Relaxed structures from a DFT study of F on O's site in amorphous Ga2O3

They can include metastable forms and reference structures, such as a clean host or a free molecule. Learned potentials proposed many of the starting structures, and made any amorphous part.

A periodic cell (FGa72O107, charge +1), relaxed in r2SCAN:
180
Lattice="12.9124 0 0 0 12.9124 0 0 0 12.9124" pbc="T T T"
Ga 10.253 6.547 0.022
O 4.133 6.92 0.186
O 4.452 3.158 0.299
Ga 7.75 1.917 0.642
O 0.469 8.751 0.746
Ga 0.306 3.276 0.913
O 11.375 3.418 0.944
O 0.965 1.611 0.973
O 9.247 5.131 1.048
O 7.401 10.204 0.97
Ga 8.185 11.846 0.973
O 6.989 0.314 1.198
Ga 0.937 10.481 1.25
O 2.747 10.921 1.267
Ga 7.434 5.056 1.36
O 11.472 6.285 1.402
Ga 0.421 6.496 1.366
Ga 10.838 0.335 1.555
O 0.223 12.179 1.584
O 9.312 1.474 1.704
O 6.908 3.288 1.671
Ga 4.145 9.79 1.714
O 9.916 11.624 1.723
Ga 3.661 12.53 1.727
O 1.076 4.687 1.765
O 4.474 5.087 1.863
Ga 5.035 3.22 2.085
Ga 4.718 7.015 2.117
O 5.604 8.742 2.21
O 4.755 1.268 2.31
Ga 10.645 4.651 2.262
O 3.147 8.24 2.263
O 6.84 6.426 2.39
O 5.028 11.443 2.439
Ga 0.733 0.771 2.734
Ga 6.297 0.098 2.922
O 11.739 0.992 2.988
Ga 6.853 9.896 2.966
O 2.54 0.166 3.095
O 0.507 7.112 3.129
O 1.002 10.086 3.196
O 7.685 11.644 3.199
Ga 1.777 8.432 3.423
Ga 9.45 10.952 3.426
Ga 8.955 1.906 3.488
O 9.523 3.643 3.46
Ga 0.805 4.311 3.586
O 8.617 9.306 3.628
O 1.191 2.516 3.716
O 11.957 4.865 3.661
O 4.244 3.256 3.811
O 7.208 1.52 3.891
Ga 3.773 1.391 4.001
O 9.779 6.312 3.998
O 4.676 6.574 4.01
Ga 11.763 6.758 4.071
Ga 6.51 6.423 4.185
Ga 3.839 4.97 4.397
O 11.116 8.511 4.369
Ga 1.511 11.322 4.492
O 10.881 11.298 4.518
O 5.267 0.185 4.623
O 2.014 5.225 4.636
O 0.542 12.887 4.634
Ga 11.542 0.249 4.786
O 9.758 0.901 4.824
O 7.179 4.819 4.794
Ga 9.034 4.791 4.788
Ga 9.232 7.946 4.791
O 5.99 10.092 4.766
O 3.165 10.652 5.018
O 2.192 8.056 5.208
Ga 4.807 11.424 5.218
O 7.32 7.633 5.301
Ga 11.705 9.873 5.433
Ga 1.159 1.797 5.473
O 2.915 1.152 5.608
Ga 6.587 1.289 5.66
O 12.215 1.869 5.704
O 0.489 10.461 5.835
O 12.478 6.461 5.854
Ga 1.405 6.562 5.918
O 4.709 4.978 6.071
Ga 6.386 8.96 6.185
O 7.795 2.727 6.275
Ga 6.276 3.967 6.268
O 9.895 4.513 6.407
Ga 2.947 9.286 6.422
O 5.279 2.325 6.529
O 9.812 7.362 6.503
O 7.638 0.048 6.606
Ga 9.376 0.601 6.599
O 1.719 2.885 6.934
O 4.638 8.616 6.913
O 10.921 12.525 6.886
Ga 11.167 5.746 6.992
O 5.076 11.862 7.044
Ga 3.484 2.046 7.219
O 7.527 9.992 7.235
Ga 11.75 2.569 7.276
O 11.657 9.422 7.288
O 2.157 5.703 7.353
Ga 8.692 3.664 7.593
O 7.218 4.901 7.63
Ga 6.807 11.655 7.625
O 9.962 2.041 7.739
O 12.265 4.281 7.663
Ga 3.935 5.333 7.669
O 1.465 8.356 7.709
Ga 0.592 10.063 7.667
O 2.469 10.634 7.661
Ga 10.44 8.222 7.969
Ga 1.195 4.266 8.093
O 3.179 0.608 8.387
O 3.721 3.655 8.431
Ga 3.827 11.537 8.512
Ga 11.751 12.657 8.496
O 12.527 1.47 8.594
O 10.794 6.442 8.704
O 4.894 6.386 8.775
O 6.755 8.081 8.762
Ga 4.908 8.497 8.825
Ga 6.743 6.171 8.856
O -0.001 11.309 9.002
Ga 7.797 9.646 9.21
O 5.077 10.294 9.218
O 9.553 8.93 9.344
O 7.623 11.642 9.253
O 9.167 3.79 9.401
Ga 1.763 7.822 9.435
Ga 9.841 1.864 9.685
O 1.124 6.177 9.716
O 10.518 0.075 9.845
O 1.232 3.599 9.807
O 8.047 1.401 9.869
Ga 9.759 5.505 9.921
Ga 2.619 0.718 10.143
O 3.469 8.194 10.134
Ga 0.005 2.303 10.248
Ga 4.281 3.625 10.17
O 6.068 3.989 10.195
O 8.029 6.161 10.197
O 3.195 11.877 10.335
O 0.636 8.913 10.508
Ga 12.877 10.618 10.738
O 3.873 1.923 10.766
O 11.173 2.588 10.836
Ga 7.327 2.873 10.796
Ga 7.4 12.713 10.798
O 0.993 0.954 11.044
Ga 1.572 5.143 11.114
O 8.164 9.857 11.105
O 3.417 4.84 11.32
Ga 9.815 8.987 11.252
O 11.058 10.53 11.288
O 6.123 8.176 11.513
Ga 10.421 12.23 11.531
O 10.507 5.229 11.564
O 6.104 11.62 11.613
Ga 4.268 11.461 11.736
Ga 7.323 6.815 11.806
O 11.19 7.842 11.816
Ga 4.278 8.137 11.792
O 6.513 1.521 11.896
Ga 0.08 8.02 12.029
F 0.52 3.767 12.064
O 8.723 12.487 12.137
O 8.64 2.919 12.191
Ga 6.683 9.876 12.223
O 0.807 11.314 12.165
Ga 10.377 3.536 12.289
Ga 4.731 1.586 12.375
O 0.925 6.406 12.462
O 8.815 7.621 12.48
O 4.5 9.822 12.614
O 11.434 0.367 12.693
O 6.493 5.412 12.668
O 3.858 0.043 12.831
Ga 0.426 0.129 12.755
Ga 4.534 5.08 12.875

A periodic cell (FGa72O107, charge +1), relaxed in HSE06:
180
Lattice="12.9124 0 0 0 12.9124 0 0 0 12.9124" pbc="T T T"
Ga 10.254 6.548 0.013
O 4.139 6.927 0.178
O 4.461 3.163 0.291
Ga 7.757 1.923 0.659
O 0.466 8.781 0.749
Ga 0.289 3.278 0.904
O 11.364 3.435 0.93
O 0.937 1.617 0.967
O 7.41 10.204 0.97
Ga 8.194 11.842 0.981
O 9.237 5.149 1.052
O 7.019 0.315 1.21
Ga 0.948 10.491 1.258
O 2.753 10.929 1.291
Ga 7.426 5.069 1.351
O 11.463 6.284 1.396
Ga 0.407 6.468 1.375
Ga 10.836 0.332 1.558
O 0.235 12.182 1.58
O 9.322 1.478 1.717
O 6.911 3.301 1.667
Ga 4.147 9.793 1.714
O 9.919 11.624 1.735
Ga 3.676 12.536 1.725
O 1.058 4.674 1.774
O 4.484 5.091 1.843
Ga 5.039 3.227 2.073
Ga 4.72 7.015 2.113
O 5.604 8.748 2.215
O 4.792 1.278 2.305
Ga 10.631 4.658 2.257
O 3.157 8.242 2.274
O 6.829 6.425 2.395
O 5.036 11.45 2.437
Ga 0.74 0.769 2.726
Ga 6.308 0.1 2.923
O 11.745 0.971 2.988
Ga 6.852 9.9 2.966
O 2.558 0.231 3.055
O 0.5 7.112 3.122
O 1.009 10.076 3.202
O 7.69 11.636 3.198
Ga 1.777 8.422 3.42
Ga 9.45 10.944 3.429
Ga 8.968 1.904 3.5
O 9.521 3.645 3.463
Ga 0.788 4.306 3.591
O 8.613 9.307 3.637
O 1.156 2.518 3.727
O 11.947 4.876 3.651
O 4.229 3.264 3.788
O 7.227 1.506 3.903
Ga 3.788 1.399 3.987
O 9.774 6.315 4
O 4.671 6.554 4.003
Ga 11.757 6.764 4.072
Ga 6.501 6.422 4.185
Ga 3.831 4.962 4.402
O 11.11 8.511 4.38
Ga 1.492 11.289 4.513
O 10.87 11.293 4.534
O 5.271 0.19 4.617
O 2.005 5.22 4.632
O 0.559 12.868 4.61
Ga 11.55 0.236 4.773
O 9.773 0.902 4.836
O 7.176 4.829 4.806
Ga 9.027 4.796 4.784
Ga 9.225 7.942 4.791
O 5.981 10.106 4.761
O 3.159 10.656 5.023
O 2.174 8.056 5.216
Ga 4.799 11.436 5.214
O 7.305 7.64 5.293
Ga 1.169 1.777 5.464
Ga 11.686 9.867 5.452
O 2.926 1.159 5.593
Ga 6.592 1.286 5.666
O 12.233 1.812 5.727
O 0.469 10.455 5.847
Ga 1.401 6.549 5.911
O 12.474 6.455 5.852
O 4.693 4.964 6.074
Ga 6.377 8.973 6.168
O 7.781 2.731 6.283
Ga 6.271 3.968 6.272
O 9.882 4.516 6.401
Ga 2.942 9.287 6.428
O 5.277 2.324 6.522
O 9.807 7.365 6.498
O 7.637 0.049 6.62
Ga 9.38 0.579 6.602
O 1.724 2.857 6.932
O 4.637 8.63 6.909
O 10.906 12.499 6.911
Ga 11.167 5.728 6.984
O 5.076 11.877 7.033
Ga 3.49 2.034 7.212
O 7.512 9.989 7.234
Ga 11.743 2.542 7.274
O 11.66 9.405 7.296
O 2.139 5.687 7.352
Ga 8.687 3.664 7.586
O 12.267 4.256 7.623
O 7.21 4.899 7.634
O 2.462 10.655 7.645
Ga 6.796 11.649 7.628
O 9.957 2.027 7.734
Ga 3.92 5.327 7.672
O 1.489 8.38 7.734
Ga 0.592 10.065 7.675
Ga 10.444 8.205 7.966
Ga 1.191 4.234 8.069
O 3.185 0.61 8.393
O 3.712 3.651 8.434
Ga 3.819 11.554 8.498
Ga 11.742 12.649 8.509
O 12.512 1.464 8.604
O 4.896 6.391 8.745
O 10.786 6.423 8.689
Ga 6.739 6.19 8.834
O 6.749 8.095 8.785
Ga 4.912 8.522 8.816
O 12.903 11.301 9.007
Ga 7.812 9.647 9.205
O 5.074 10.319 9.185
O 7.623 11.633 9.249
O 9.557 8.915 9.339
O 9.18 3.785 9.38
Ga 1.784 7.852 9.46
Ga 9.839 1.864 9.681
O 1.147 6.218 9.746
O 1.194 3.629 9.798
O 10.519 0.078 9.857
O 8.052 1.392 9.889
Ga 9.745 5.497 9.91
Ga 2.623 0.714 10.15
O 3.5 8.206 10.136
Ga 0 2.308 10.245
Ga 4.275 3.618 10.171
O 6.06 3.955 10.21
O 8.016 6.155 10.179
O 3.211 11.884 10.336
O 0.66 8.927 10.539
Ga 12.885 10.622 10.746
O 3.867 1.921 10.772
O 11.168 2.588 10.836
Ga 7.31 2.843 10.816
Ga 7.415 12.693 10.8
O 0.997 0.972 11.04
Ga 1.576 5.16 11.117
O 8.185 9.856 11.097
Ga 9.832 8.985 11.242
O 3.415 4.834 11.32
O 11.067 10.53 11.282
O 6.137 8.192 11.536
Ga 10.425 12.223 11.535
O 10.482 5.23 11.556
O 6.114 11.603 11.605
Ga 4.28 11.464 11.735
Ga 7.33 6.821 11.789
O 11.201 7.846 11.822
Ga 4.295 8.153 11.8
O 6.512 1.504 11.913
Ga 0.088 8.029 12.05
F 0.536 3.78 12.067
O 8.729 12.465 12.14
O 8.634 2.916 12.197
Ga 6.713 9.879 12.221
O 0.813 11.339 12.156
Ga 10.367 3.539 12.277
Ga 4.732 1.589 12.376
O 0.923 6.413 12.484
O 8.826 7.618 12.455
O 4.485 9.831 12.618
O 11.431 0.354 12.7
O 6.495 5.431 12.66
O 3.879 0.04 12.833
Ga 0.421 0.136 12.755
Ga 4.539 5.088 12.865

A periodic cell (FGa72O107, charge -1), relaxed in r2SCAN:
180
Lattice="12.9124 0 0 0 12.9124 0 0 0 12.9124" pbc="T T T"
O 4.169 6.925 0.213
O 4.482 3.137 0.285
Ga 0.534 3.514 0.357
Ga 7.746 1.933 0.627
O 0.332 8.95 0.819
O 0.933 1.752 0.89
O 11.511 3.471 0.861
O 9.275 5.057 1.03
O 7.401 10.217 0.994
Ga 8.205 11.853 0.98
O 7.022 0.329 1.196
Ga 7.455 5.052 1.313
Ga 0.919 10.601 1.286
O 2.747 10.955 1.315
O 11.439 6.288 1.432
Ga 0.395 6.422 1.456
Ga 10.86 0.395 1.562
O 0.231 12.3 1.61
O 9.334 1.543 1.707
O 6.919 3.298 1.673
Ga 4.119 9.791 1.725
O 9.93 11.678 1.746
Ga 3.691 12.555 1.708
O 1.07 4.675 1.781
O 4.477 5.066 1.837
Ga 5.047 3.228 2.073
Ga 4.69 7.011 2.106
Ga 10.734 4.589 2.223
O 5.576 8.753 2.243
O 4.822 1.288 2.31
O 6.826 6.412 2.339
O 3.112 8.245 2.284
O 5.049 11.462 2.433
Ga 0.752 0.939 2.664
Ga 6.327 0.132 2.926
O 2.553 0.304 2.991
O 11.74 1.076 3
Ga 6.82 9.944 2.971
O 0.454 7.153 3.172
O 0.994 10.13 3.231
O 7.692 11.687 3.211
Ga 1.733 8.46 3.437
Ga 9.456 10.992 3.434
Ga 8.987 1.953 3.502
O 9.576 3.683 3.502
Ga 0.771 4.268 3.56
O 8.601 9.36 3.579
O 11.95 4.899 3.696
O 1.206 2.51 3.793
O 4.242 3.258 3.818
O 7.24 1.558 3.9
Ga 3.782 1.401 3.971
O 4.649 6.528 3.986
Ga 6.494 6.397 4.128
O 9.77 6.394 4.1
Ga 11.713 6.8 4.13
Ga 3.795 4.953 4.426
O 11.092 8.568 4.41
O 10.892 11.337 4.524
O 5.307 0.212 4.627
O 1.972 5.213 4.648
Ga 1.486 11.319 4.552
O 0.568 12.894 4.596
Ga 11.565 0.276 4.747
O 9.771 0.921 4.843
O 7.228 4.844 4.794
Ga 9.1 4.842 4.843
Ga 9.162 8.054 4.801
O 5.975 10.163 4.77
O 3.162 10.665 5.029
O 7.198 7.695 5.166
O 2.151 8.064 5.242
Ga 4.785 11.477 5.244
Ga 1.186 1.703 5.503
Ga 11.68 9.909 5.489
O 2.962 1 5.573
Ga 6.622 1.308 5.663
O 12.241 1.756 5.801
Ga 1.376 6.535 5.94
O 12.431 6.583 5.926
O 0.474 10.486 5.894
O 4.714 4.962 6.082
Ga 6.376 8.995 6.157
O 7.803 2.761 6.275
Ga 6.309 4.004 6.259
Ga 2.945 9.279 6.439
O 9.952 4.561 6.494
O 7.647 0.074 6.635
Ga 9.406 0.583 6.619
O 5.309 2.327 6.57
O 9.374 7.779 6.568
O 1.881 2.736 6.931
O 4.644 8.637 6.926
O 10.863 12.428 6.947
Ga 11.447 5.534 7.142
O 5.063 11.897 7.07
Ga 3.558 1.908 7.166
O 12.711 4.196 7.151
O 7.487 10.023 7.226
Ga 11.782 2.601 7.332
O 11.683 9.408 7.319
O 2.194 5.726 7.375
Ga 8.702 3.651 7.623
O 7.261 4.948 7.596
Ga 6.798 11.675 7.642
Ga 3.979 5.391 7.689
Ga 0.593 10.014 7.725
O 2.46 10.631 7.656
O 9.962 2.044 7.751
O 1.474 8.329 7.824
Ga 10.411 8.225 7.923
Ga 1.459 4.123 8.124
O 3.209 0.568 8.413
O 3.587 3.752 8.487
Ga 3.8 11.534 8.535
Ga 11.736 12.61 8.518
O 12.497 1.433 8.607
O 10.78 6.473 8.591
O 4.987 6.432 8.745
Ga 6.848 6.254 8.803
O 6.78 8.147 8.821
Ga 4.917 8.514 8.844
F 11.202 4.058 9.007
O 0.018 11.294 9.042
Ga 7.869 9.664 9.209
O 5.021 10.308 9.259
O 7.604 11.606 9.274
O 9.617 8.967 9.361
O 8.861 3.67 9.506
Ga 1.749 7.727 9.548
Ga 9.796 1.816 9.704
O 8.013 1.305 9.849
O 1.149 3.517 9.846
Ga 9.873 5.332 9.837
O 10.495 0.024 9.853
O 1.181 6.076 9.899
O 8.136 6.168 10.132
Ga 2.577 0.722 10.156
Ga 4.218 3.664 10.21
O 6.007 3.936 10.164
O 3.496 8.155 10.152
Ga 12.796 2.281 10.255
O 3.155 11.877 10.361
O 0.689 8.923 10.602
Ga 7.346 2.875 10.703
O 3.819 1.936 10.765
Ga 0.019 10.634 10.795
Ga 7.384 12.697 10.827
O 0.94 0.948 11.014
O 11.084 2.432 10.958
O 8.216 9.848 11.135
Ga 1.429 4.966 11.348
Ga 9.863 8.968 11.254
O 11.104 10.516 11.334
O 3.402 4.872 11.361
O 10.503 5.181 11.544
O 6.154 8.165 11.547
O 6.109 11.571 11.628
Ga 10.433 12.206 11.551
Ga 7.374 6.785 11.74
Ga 4.268 11.431 11.724
O 11.216 7.815 11.825
Ga 4.299 8.122 11.804
O 6.512 1.49 11.852
O 8.729 12.462 12.147
O 8.604 2.906 12.182
Ga 0.083 8.102 12.157
Ga 6.73 9.851 12.236
O 0.837 11.397 12.201
Ga 4.743 1.583 12.331
Ga 10.344 3.511 12.345
O 8.829 7.584 12.492
O 6.518 5.397 12.616
O 0.956 6.543 12.617
O 4.461 9.805 12.631
O 11.427 0.344 12.709
O 3.893 0.033 12.813
Ga 0.43 0.223 12.762
Ga 4.544 5.074 12.858
Ga 10.274 6.505 12.905

A periodic cell (FGa72O107, charge -1), relaxed in HSE06:
180
Lattice="12.9124 0 0 0 12.9124 0 0 0 12.9124" pbc="T T T"
O 4.178 6.927 0.209
O 4.515 3.133 0.268
Ga 0.519 3.521 0.355
Ga 7.767 1.945 0.646
O 11.494 3.491 0.843
O 0.316 8.987 0.819
O 0.904 1.761 0.877
O 9.261 5.078 1.036
O 7.412 10.221 0.996
Ga 8.213 11.855 0.991
O 7.051 0.341 1.2
Ga 7.445 5.067 1.305
Ga 0.924 10.615 1.298
O 11.424 6.289 1.431
O 2.746 10.97 1.363
Ga 0.374 6.399 1.473
Ga 10.865 0.394 1.555
O 0.231 12.308 1.602
O 9.348 1.546 1.721
O 6.929 3.311 1.669
Ga 4.112 9.791 1.724
Ga 3.712 12.562 1.702
O 1.051 4.662 1.789
O 4.484 5.06 1.818
O 9.938 11.681 1.752
Ga 5.056 3.231 2.058
Ga 4.693 7.009 2.099
Ga 10.719 4.595 2.213
O 5.57 8.763 2.246
O 4.864 1.297 2.307
O 6.809 6.412 2.341
O 3.117 8.244 2.294
O 5.063 11.472 2.427
Ga 0.761 0.944 2.648
Ga 6.343 0.135 2.924
O 2.576 0.387 2.932
O 11.744 1.067 2.992
Ga 6.816 9.952 2.966
O 0.445 7.146 3.178
O 0.993 10.112 3.24
O 7.704 11.685 3.2
Ga 1.73 8.445 3.436
Ga 9.461 10.984 3.428
Ga 9.007 1.95 3.515
O 9.574 3.687 3.507
Ga 0.755 4.265 3.567
O 8.601 9.362 3.569
O 11.939 4.905 3.684
O 1.17 2.51 3.801
O 4.234 3.262 3.798
O 7.266 1.545 3.91
Ga 3.807 1.408 3.952
O 4.641 6.507 3.975
Ga 6.482 6.397 4.128
O 9.768 6.399 4.138
Ga 11.709 6.794 4.154
Ga 3.788 4.942 4.427
O 11.096 8.56 4.43
O 10.884 11.332 4.535
O 0.592 12.871 4.545
O 5.319 0.214 4.621
O 1.967 5.206 4.644
Ga 1.476 11.283 4.567
Ga 11.581 0.255 4.712
Ga 9.091 4.841 4.846
O 7.221 4.854 4.804
Ga 9.152 8.064 4.796
O 5.979 10.181 4.767
O 9.796 0.924 4.857
O 3.165 10.664 5.032
O 7.179 7.704 5.151
Ga 4.784 11.486 5.244
O 2.132 8.061 5.254
O 2.977 0.984 5.545
Ga 1.203 1.668 5.481
Ga 11.666 9.904 5.51
Ga 6.633 1.307 5.664
O 12.271 1.664 5.822
Ga 1.371 6.521 5.938
O 12.427 6.541 5.943
O 0.454 10.495 5.908
O 4.699 4.949 6.083
Ga 6.378 9.009 6.146
O 7.791 2.768 6.283
Ga 6.303 4.008 6.264
Ga 2.948 9.276 6.444
O 9.935 4.567 6.495
O 7.65 0.08 6.647
Ga 9.416 0.558 6.622
O 5.307 2.321 6.558
O 9.309 7.934 6.573
O 1.899 2.7 6.912
O 4.649 8.651 6.922
O 10.83 12.383 6.993
Ga 3.569 1.87 7.142
O 12.703 4.134 7.144
O 5.059 11.914 7.066
Ga 11.454 5.482 7.17
O 7.449 10.035 7.245
Ga 11.792 2.54 7.318
O 11.706 9.38 7.326
O 2.173 5.701 7.374
Ga 8.7 3.651 7.621
O 7.255 4.95 7.598
O 2.456 10.645 7.636
O 9.972 2.037 7.744
Ga 3.964 5.385 7.689
Ga 0.6 10.01 7.732
Ga 6.785 11.689 7.654
Ga 10.405 8.23 7.914
O 1.505 8.347 7.852
Ga 1.472 4.075 8.095
O 3.212 0.566 8.414
O 3.576 3.755 8.492
Ga 3.789 11.539 8.526
Ga 11.727 12.586 8.538
O 12.492 1.41 8.619
O 10.737 6.475 8.553
O 4.986 6.439 8.711
Ga 6.84 6.268 8.787
Ga 4.919 8.529 8.838
O 6.773 8.156 8.851
F 11.187 4.111 8.995
O 0.017 11.279 9.051
Ga 7.877 9.671 9.203
O 5.002 10.319 9.246
O 7.584 11.609 9.285
O 9.622 8.97 9.357
O 8.859 3.665 9.495
Ga 1.767 7.749 9.576
Ga 9.802 1.813 9.696
O 1.125 3.542 9.825
Ga 9.849 5.342 9.828
O 10.501 0.028 9.871
O 8.03 1.299 9.856
O 1.176 6.12 9.943
O 8.114 6.166 10.124
Ga 2.584 0.717 10.159
Ga 12.804 2.285 10.248
Ga 4.212 3.656 10.211
O 6 3.904 10.176
O 3.523 8.149 10.159
O 3.166 11.883 10.36
O 0.711 8.933 10.637
Ga 7.346 2.854 10.701
O 3.814 1.932 10.767
Ga 0.032 10.635 10.808
Ga 7.384 12.697 10.842
O 11.089 2.452 10.935
O 0.951 0.967 11.012
O 8.24 9.851 11.126
Ga 9.883 8.972 11.243
O 11.118 10.52 11.332
O 3.4 4.858 11.366
Ga 1.428 4.981 11.35
O 10.47 5.193 11.536
O 6.162 8.189 11.581
O 6.113 11.546 11.631
Ga 10.431 12.198 11.556
Ga 7.375 6.799 11.731
Ga 4.274 11.424 11.719
O 6.518 1.459 11.835
O 11.222 7.82 11.832
Ga 4.308 8.138 11.816
O 8.604 2.899 12.183
Ga 0.087 8.105 12.18
Ga 6.774 9.856 12.234
O 0.849 11.421 12.196
O 8.732 12.443 12.152
Ga 4.756 1.577 12.32
Ga 10.341 3.52 12.32
O 8.835 7.59 12.474
O 6.519 5.417 12.609
O 4.403 9.81 12.638
O 11.423 0.343 12.705
O 0.949 6.552 12.653
O 3.918 0.027 12.81
Ga 0.424 0.231 12.755
Ga 4.552 5.076 12.848
Ga 10.27 6.512 12.902
